Computed properties of ZrMn6AlInSn4 (P-6m2)

ZrMn6AlInSn4 was derived from ZrMn6AlSn5 (P-6m2; itself a constructed crystal) by replacing 20% of the Sn by In in an ordered pattern.

Method
The geometry is from r2SCAN (VASP, 500 eV cutoff) under symmetry constraints. Values from PBEsol (VASP) follow a separate relaxation.

Computing times, on virtual CPUs of a shared Intel Xeon server
Method | k-points | One run
r2SCAN (VASP) | 7×7×4 | not given
PBEsol (VASP) | 7×7×4 | not given
PBEsol+DMFT (w2dynamics) | 8×8×4 | 10 min on 8 CPUs
One run is the wall time to compute the 13-atom cell from scratch, at fixed geometry with those k-points, plus any analysis of its bands, orbitals and charges, which differs between methods. DMFT's k-points and times are for primitive cells, which can have fewer atoms, and one run covers its bands and all the iterations of its loop.

r2SCAN tends to overstate a metal's moments. The formation energy's elemental references include antiferromagnetic fcc Mn. Bulk ZrMn6AlInSn4 was computed with parallel spins. At its relaxed geometry under PBEsol, one antiparallel start ends about 120 meV per magnetic atom higher, and no other order was tried. That test may not hold for r2SCAN, which finds much larger moments.

Structure
The crystal is hexagonal (P-6m2). Its primitive cell in POSCAR format:
ZrMn6AlInSn4
1.0
5.5404 0 0
-2.7702 4.7981 0
0 0 9.0741
Al Mn Zr In Sn
1 6 1 1 4
Direct
0.3333 0.6667 0
0.4971 0.5029 0.2385
0.0059 0.5029 0.7615
0.4971 0.9941 0.2385
0.4971 0.5029 0.7615
0.0059 0.5029 0.2385
0.4971 0.9941 0.7615
0 0 0
0.3333 0.6667 0.5
0.6667 0.3333 0
0.6667 0.3333 0.5
0 0 0.3318
0 0 0.6682

Properties
Property | Method and value
Formation energy (eV/atom) | r2SCAN gives −0.180, PBEsol gives −0.147
Spin moment per atom (μB) | r2SCAN gives 1.58, PBEsol gives 0.97
Volume per atom (Å³) | r2SCAN gives 18.56, PBEsol gives 16.22

It has no band gap in r2SCAN, and the states at the Fermi level are mainly Mn d. Dynamical mean-field theory (PBEsol+DMFT in w2dynamics; U = 6 eV and J = 0.76 eV on Mn d) describes the paramagnet at 600 K. Such results depend on U and J. The paramagnet is a bad metal, in which d electrons of Mn scatter too strongly to form quasiparticles, so it has no mass enhancement. It has unscreened d moments of up to 3.0 μB.

Stability
At 0 K, the machine-learned potential PET-OMat-S finds no imaginary vibration in a supercell of 52 atoms. Its r2SCAN energy of mixing from ZrMn6AlSn5 and ZrMn6AlIn5 in the P-6m2 structure is −15 meV/atom.